Relaxed structures from a DFT study of these cases:
- trimethylaluminium adsorbed on a full inhibitor layer of butanethiol (bound by BuSH → C4H9S* + ½ H2; 5.7 per nm²) on bare Ru(0001)
- the reaction AlMe3 → AlMe2* + Me* (AlMe3 = trimethylaluminium) at a full inhibitor layer of butanethiol (bound by BuSH → C4H9S* + ½ H2; 5.7 per nm²) on bare Ru(0001)
- the reaction [C4H9S]* + AlMe3 → Me* + [C4H9S]AlMe2 (AlMe3 = trimethylaluminium) at a full inhibitor layer of butanethiol (bound by BuSH → C4H9S* + ½ H2; 5.7 per nm²) on bare Ru(0001)
- the reaction AlMe3 → C3H8Al* + H* (by C-H scission; AlMe3 = trimethylaluminium) at a full inhibitor layer of butanethiol (bound by BuSH → C4H9S* + ½ H2; 5.7 per nm²) on bare Ru(0001)
- trimethylaluminium adsorbed on a full inhibitor layer of butanethiol (bound by BuSH → C4H9S* + ½ H2; 5.7 per nm²), less one molecule per cell, on bare Ru(0001)
- the reaction AlMe3 → AlMe2* + Me* (AlMe3 = trimethylaluminium) at a full inhibitor layer of butanethiol (bound by BuSH → C4H9S* + ½ H2; 5.7 per nm²), less one molecule per cell, on bare Ru(0001)
- the reaction AlMe3 → C3H8Al* + H* (by C-H scission; AlMe3 = trimethylaluminium) at a full inhibitor layer of butanethiol (bound by BuSH → C4H9S* + ½ H2; 5.7 per nm²), less one molecule per cell, on bare Ru(0001)
- the reaction [C4H9S]* + AlMe3 → Me* + [C4H9S]AlMe2* (AlMe3 = trimethylaluminium) at a full inhibitor layer of butanethiol (bound by BuSH → C4H9S* + ½ H2; 5.7 per nm²), less one molecule per cell, on bare Ru(0001)

They can include metastable forms and reference structures, such as a clean host or a free molecule. Learned potentials proposed many of the starting structures, and made any amorphous part.

A slab (C29H66Ru100S7), relaxed in r2SCAN+rVV10 with the first 50 atoms held:
202
Lattice="13.485 0 0 -6.7425 11.6784 0 0 0 30" pbc="T T F"
Ru 0 1.557 6
Ru 2.697 1.557 6
Ru 5.394 1.557 6
Ru 8.091 1.557 6
Ru 10.788 1.557 6
Ru -1.349 3.893 6
Ru 1.348 3.893 6
Ru 4.045 3.893 6
Ru 6.742 3.893 6
Ru 9.439 3.893 6
Ru -2.697 6.229 6
Ru 0 6.229 6
Ru 2.697 6.229 6
Ru 5.394 6.229 6
Ru 8.091 6.229 6
Ru -4.046 8.564 6
Ru -1.349 8.564 6
Ru 1.348 8.564 6
Ru 4.045 8.564 6
Ru 6.742 8.564 6
Ru -5.394 10.9 6
Ru -2.697 10.9 6
Ru 0 10.9 6
Ru 2.697 10.9 6
Ru 5.394 10.9 6
Ru 1.348 0.779 8.126
Ru 4.045 0.779 8.126
Ru 6.742 0.779 8.126
Ru 9.439 0.779 8.126
Ru 12.136 0.779 8.126
Ru 0 3.114 8.126
Ru 2.697 3.114 8.126
Ru 5.394 3.114 8.126
Ru 8.091 3.114 8.126
Ru 10.788 3.114 8.126
Ru -1.349 5.45 8.126
Ru 1.348 5.45 8.126
Ru 4.045 5.45 8.126
Ru 6.742 5.45 8.126
Ru 9.439 5.45 8.126
Ru -2.697 7.786 8.126
Ru 0 7.786 8.126
Ru 2.697 7.786 8.126
Ru 5.394 7.786 8.126
Ru 8.091 7.786 8.126
Ru -4.046 10.121 8.126
Ru -1.349 10.121 8.126
Ru 1.348 10.121 8.126
Ru 4.045 10.121 8.126
Ru 6.742 10.121 8.126
Ru 8.1 1.549 10.232
Ru 5.391 1.556 10.235
Ru 10.78 1.563 10.247
Ru 6.737 3.893 10.25
Ru 9.442 3.895 10.241
Ru -2.705 6.241 10.228
Ru 0.003 6.222 10.229
Ru 5.402 6.232 10.243
Ru -4.047 8.573 10.234
Ru -1.354 8.552 10.249
Ru 4.054 8.566 10.235
Ru -2.707 10.908 10.247
Ru 0.006 10.9 10.234
Ru 2.707 10.915 10.239
Ru 0.004 1.557 10.262
Ru 2.694 1.563 10.269
Ru -1.361 3.884 10.251
Ru 1.359 3.881 10.258
Ru 4.039 3.892 10.258
Ru 2.707 6.229 10.26
Ru 8.092 6.227 10.251
Ru 1.36 8.556 10.254
Ru 6.739 8.559 10.267
Ru -5.384 10.904 10.259
Ru 5.386 10.9 10.257
Ru 1.321 0.768 12.326
Ru 4.025 0.752 12.331
Ru 6.79 0.777 12.289
Ru 9.465 0.759 12.286
Ru 12.154 0.765 12.331
Ru -0.031 3.115 12.332
Ru 5.426 3.099 12.323
Ru 8.126 3.128 12.318
Ru 10.793 3.071 12.307
Ru -1.333 5.448 12.275
Ru 4.052 5.412 12.331
Ru 9.442 5.415 12.31
Ru 1.314 5.473 12.317
Ru 6.73 5.477 12.281
Ru -2.7 7.759 12.324
Ru -0.006 7.792 12.32
Ru 2.698 7.77 12.322
Ru 8.065 7.762 12.338
Ru -4.032 10.123 12.333
Ru -1.323 10.101 12.292
Ru 4.024 10.148 12.324
Ru 1.351 10.157 12.318
Ru 6.74 10.171 12.298
Ru 2.703 3.138 12.362
Ru 5.425 7.763 12.354
C 13.452 0.047 14.044
S 5.478 1.471 14.005
S -4.06 8.56 14.034
S 4.077 8.613 14.031
S -0.085 4.752 14.081
S -0.011 9.324 14.055
S 9.108 4.099 14.216
S 3.663 4.201 14.295
H 6.722 10.686 14.442
H 0.857 0.572 14.46
H 12.558 0.551 14.479
H 7.414 5.653 14.981
H 7.974 1.914 15.319
H 2.548 6.119 15.289
H -1.617 5.999 15.441
H 7.642 0.222 15.515
C 7.931 4.813 15.461
H -3.37 10.888 15.482
C 2.784 5.111 15.64
H 6.375 8.496 15.63
H 4.542 10.341 15.603
H 7.194 4.037 15.683
C -0.714 5.439 15.691
C 4.388 9.268 15.743
C 5.933 1.477 15.797
H 1.854 4.576 15.841
C -0.518 9.26 15.824
H -5.074 10.77 15.821
C 7.417 1.206 15.942
H -1.175 8.391 15.89
C -4.064 8.894 15.867
H 0.064 6.132 16.026
H -1.108 10.163 16.001
C -4.099 10.386 16.131
H 5.629 2.457 16.178
H 5.316 0.712 16.277
H -3.166 8.418 16.269
H 8.548 8.377 16.271
H 3.462 9.115 16.299
H -1.814 3.73 16.355
H 9.425 6.011 16.414
C 5.587 8.601 16.387
H 4.683 5.47 16.581
H 1.224 8.251 16.572
H 1.317 10.006 16.643
C -0.984 4.352 16.709
C 8.688 5.25 16.699
H 5.312 7.585 16.687
H 9.958 1.786 16.832
H -0.112 3.691 16.795
C 0.643 9.155 16.79
C 3.684 5.116 16.864
H 9.673 0.062 17.015
H 3.173 1.192 17.136
H 9.258 4.403 17.099
H 3.816 4.087 17.219
H 6.478 10.361 17.24
H 7.143 6.592 17.342
C 9.426 1.042 17.432
C 7.922 1.286 17.378
H 3.086 7.021 17.645
C 6.115 9.386 17.588
C -3.853 10.764 17.588
H 1.546 0.781 17.658
C 2.604 0.565 17.827
H 7.688 2.272 17.798
C 7.763 5.802 17.778
H -2.816 10.527 17.858
H 7.397 0.553 18.003
H -2.137 5.66 17.973
C 3.135 5.982 17.992
H 6.986 8.86 17.995
C -1.31 4.948 18.076
H 7.069 5.015 18.094
H 2.102 5.685 18.213
C 0.152 9.132 18.237
H -4.485 10.156 18.246
H -0.448 5.529 18.425
H -0.456 8.235 18.398
H -0.517 9.986 18.397
H 4.249 10.199 18.351
H 9.813 1.082 18.453
H 9.185 7.163 18.686
C 5.087 9.589 18.694
H 2.852 0.868 18.846
H 10.922 3.336 18.802
C 8.519 6.346 18.982
H 4.684 8.633 19.036
C -1.671 3.888 19.107
H 5.011 6.2 19.054
H 1.968 8.34 19.119
H 1.876 10.1 19.119
H -0.86 3.164 19.221
C 1.29 9.186 19.246
C 3.981 5.896 19.255
H 9.136 5.57 19.442
H 4.009 4.872 19.634
H 5.528 10.094 19.556
H 7.839 6.73 19.745
H -1.866 4.329 20.086
H 3.592 6.536 20.051
H 0.918 9.167 20.272

A molecule (AlC6H15S), relaxed in r2SCAN+rVV10:
23
AlC6H15S
C -1.228 -0.091 3.045
C -0.67 -0.327 1.649
C -1.585 -1.191 0.793
C -1.074 -1.432 -0.62
S -1.157 0.07 -1.681
H -2.191 0.421 2.998
H -1.382 -1.035 3.573
H -0.555 0.521 3.647
H 0.312 -0.807 1.717
H -0.515 0.634 1.148
H -1.708 -2.168 1.277
H -2.581 -0.74 0.745
H -1.688 -2.177 -1.126
H -0.049 -1.807 -0.6
Al 0.9 0.794 -1.773
C 1.18 2.443 -2.765
H 1.721 3.18 -2.165
H 0.248 2.903 -3.096
H 1.792 2.265 -3.655
C 2.335 -0.209 -0.915
H 3.312 0.224 -1.14
H 2.225 -0.215 0.173
H 2.36 -1.255 -1.23

A slab (AlC35H81Ru100S8), relaxed in r2SCAN+rVV10 with the first 50 atoms held:
225
Lattice="13.485 0 0 -6.7425 11.6784 0 0 0 30" pbc="T T F"
Ru 0 1.557 6
Ru 2.697 1.557 6
Ru 5.394 1.557 6
Ru 8.091 1.557 6
Ru 10.788 1.557 6
Ru -1.349 3.893 6
Ru 1.348 3.893 6
Ru 4.045 3.893 6
Ru 6.742 3.893 6
Ru 9.439 3.893 6
Ru -2.697 6.229 6
Ru 0 6.229 6
Ru 2.697 6.229 6
Ru 5.394 6.229 6
Ru 8.091 6.229 6
Ru -4.046 8.564 6
Ru -1.349 8.564 6
Ru 1.348 8.564 6
Ru 4.045 8.564 6
Ru 6.742 8.564 6
Ru -5.394 10.9 6
Ru -2.697 10.9 6
Ru 0 10.9 6
Ru 2.697 10.9 6
Ru 5.394 10.9 6
Ru 1.348 0.779 8.126
Ru 4.045 0.779 8.126
Ru 6.742 0.779 8.126
Ru 9.439 0.779 8.126
Ru 12.136 0.779 8.126
Ru 0 3.114 8.126
Ru 2.697 3.114 8.126
Ru 5.394 3.114 8.126
Ru 8.091 3.114 8.126
Ru 10.788 3.114 8.126
Ru -1.349 5.45 8.126
Ru 1.348 5.45 8.126
Ru 4.045 5.45 8.126
Ru 6.742 5.45 8.126
Ru 9.439 5.45 8.126
Ru -2.697 7.786 8.126
Ru 0 7.786 8.126
Ru 2.697 7.786 8.126
Ru 5.394 7.786 8.126
Ru 8.091 7.786 8.126
Ru -4.046 10.121 8.126
Ru -1.349 10.121 8.126
Ru 1.348 10.121 8.126
Ru 4.045 10.121 8.126
Ru 6.742 10.121 8.126
Ru 5.395 1.556 10.234
Ru 8.086 1.552 10.227
Ru 10.798 1.561 10.239
Ru 6.736 3.9 10.239
Ru 9.444 3.89 10.247
Ru -2.705 6.235 10.208
Ru -0.004 6.224 10.238
Ru 5.4 6.234 10.248
Ru -4.043 8.569 10.23
Ru -1.347 8.559 10.233
Ru 1.354 8.558 10.245
Ru 4.051 8.561 10.228
Ru -2.701 10.901 10.244
Ru 0.006 10.9 10.237
Ru 2.703 10.898 10.229
Ru 0.009 1.545 10.289
Ru 2.686 1.569 10.276
Ru -1.363 3.88 10.251
Ru 1.35 3.877 10.257
Ru 4.037 3.897 10.25
Ru 2.697 6.225 10.255
Ru 8.091 6.23 10.25
Ru 6.739 8.576 10.269
Ru -5.399 10.903 10.27
Ru 5.406 10.901 10.262
Ru 4.067 0.778 12.294
Ru 6.785 0.786 12.308
Ru 9.448 0.78 12.264
Ru 5.411 3.093 12.295
Ru 8.071 3.149 12.3
Ru 10.774 3.094 12.327
Ru 2.7 3.162 12.346
Ru 4.051 5.421 12.317
Ru 9.423 5.427 12.305
Ru -1.349 5.453 12.264
Ru 1.331 5.475 12.296
Ru 6.745 5.46 12.28
Ru -2.692 7.753 12.286
Ru -0.017 7.78 12.311
Ru 2.683 7.76 12.304
Ru 5.413 7.761 12.333
Ru 8.082 7.767 12.321
Ru -4.025 10.108 12.312
Ru -1.307 10.097 12.286
Ru 1.329 10.143 12.304
Ru 4.038 10.097 12.303
Ru 12.098 0.745 12.406
Ru 1.43 0.755 12.412
Ru -0.033 3.169 12.402
Ru 6.746 10.133 12.367
S -3.964 8.474 14.036
S 4.002 8.524 14.018
S 5.508 1.576 14.056
S -0.258 4.711 14.142
S 0.031 9.395 14.103
S 10.64 1.409 14.163
S 3.561 4.339 14.329
S 8.631 4.384 14.251
H 2.909 0.107 14.404
Al 0.108 1.571 14.368
C 6.744 10.05 14.513
C 2.077 0.778 14.637
H 6.552 9.017 14.787
H -5.769 10.322 14.905
H 2.512 1.714 14.993
H 5.969 10.686 14.953
H 2.77 11.144 14.994
H 6.449 5.11 15.168
H -2.211 5.585 15.207
H 7.668 6.386 15.201
H 8.59 0.94 15.268
C 9.57 0.474 15.404
C 7.499 5.322 15.395
H 2.944 6.386 15.414
H 1.581 0.277 15.476
C -1.503 4.825 15.532
H 1.613 5.238 15.479
H -2.023 3.866 15.553
C 2.687 5.344 15.614
H -0.083 11.22 15.597
H 5.777 3.264 15.7
H -1.539 10.224 15.719
C -0.447 10.196 15.703
C 5.857 2.179 15.776
C -3.493 8.074 15.787
H -2.398 8.077 15.798
H -3.833 7.048 15.949
C 3.99 8.832 15.852
H 4.2 9.897 15.936
H 6.898 1.911 15.973
H 5.855 7.77 16.041
H 2.957 8.651 16.156
C -0.187 1.79 16.312
H -3.783 10.065 16.536
H 3.898 1.967 16.613
H -1.096 2.303 16.621
H 0.671 2.326 16.735
H -0.299 6.135 16.719
C 5 8.035 16.667
H -5.177 9.024 16.723
C 10.029 0.518 16.845
H -0.189 0.798 16.78
C 4.921 1.657 16.845
C 7.897 4.919 16.807
C -0.831 5.184 16.837
C -4.083 9.041 16.793
H 1.211 9.389 16.802
H 11.095 0.279 16.916
H 4.916 0.564 16.86
H 8.99 4.963 16.887
C 0.131 9.519 16.929
H 10.141 2.661 16.957
H 7.632 3.872 16.974
C 3.123 4.906 17
H 4.56 7.091 16.993
H -0.29 8.512 17.039
H -0.077 4.431 17.084
H 4.219 4.929 17.062
H 2.835 3.861 17.166
H 2.76 11.391 17.376
C 9.736 1.833 17.549
H 5.917 9.78 17.507
H 8.651 1.986 17.562
H -2.566 6.072 17.74
H 7.564 6.823 17.721
H 6.196 5.74 17.845
C 7.289 5.779 17.902
H 2.667 6.83 17.865
C 5.48 8.843 17.875
C -1.832 5.296 17.982
H -2.391 4.359 18.063
H 1.449 5.617 18.15
C 2.528 5.771 18.11
H 0.347 11.32 18.078
C 5.32 2.198 18.217
H 5.316 3.293 18.182
C -3.653 8.73 18.224
C -0.131 10.339 18.19
H -2.558 8.705 18.279
H -1.206 10.536 18.277
H 6.354 1.906 18.439
H 6.288 8.302 18.374
H 3.55 9.675 18.431
H -3.99 7.725 18.499
C 4.385 9.143 18.891
H -3.893 10.759 18.944
H 11.369 1.783 18.971
C 10.279 1.865 18.969
H 3.357 1.944 19.102
H -5.296 9.733 19.217
C -4.204 9.747 19.214
C 4.402 1.717 19.331
C 7.752 5.351 19.288
C -1.168 5.612 19.314
H -0.597 6.542 19.255
H 3.993 8.221 19.327
H 8.842 5.394 19.364
H 1.431 9.426 19.389
H 4.482 0.636 19.466
H 10.01 2.79 19.485
H 7.451 4.32 19.497
C 3.137 5.47 19.472
H 4.215 5.659 19.471
C 0.365 9.658 19.457
H 9.883 1.031 19.555
H -0.473 4.818 19.603
H -0.166 8.719 19.629
H 2.99 4.422 19.743
H 4.759 9.766 19.706
H -1.903 5.721 20.114
H 7.334 5.987 20.071
H -3.861 9.548 20.231
H 4.646 2.19 20.285
H 2.691 6.083 20.258
H 0.215 10.29 20.335
